Relaxed crystal structures

NaCu2CmF8 (I422), relaxed in r2SCAN:
{"group": "I422", "cell": {"a": 5.443, "c": 10.421}, "sites": [["Na", "2a", 0, 0, 0], ["Cu", "4d", 0, 0.5, 0.25], ["Cm", "2b", 0, 0, 0.5], ["F", "16k", 0.1723, 0.3189, 0.6237]]}

Cs3CuF5 (C2/c), relaxed in r2SCAN:
{"group": "C2/c", "cell": {"a": 14.095, "b": 7.982, "c": 7.245, "beta": 92.94}, "sites": [["Cu", "4a", 0, 0, 0], ["Cs", "4e", 0, 0.5621, 0.25], ["Cs", "8f", 0.2168, 0.1925, 0.2545], ["F", "4e", 0, 0.0961, 0.25], ["F", "8f", 0.0995, 0.8706, 0.0827], ["F", "8f", 0.3383, 0.031, -0.0083]]}

CsCuF3 (C2/c), relaxed in HSE06:
{"group": "C2/c", "cell": {"a": 6.412, "b": 10.884, "c": 5.554, "beta": 87.66}, "sites": [["Cu", "4a", 0, 0, 0], ["Cs", "4e", 0, 0.6643, 0.25], ["F", "4e", 0, 0.1279, 0.25], ["F", "8f", 0.212, 0.9233, 0.1692]]}
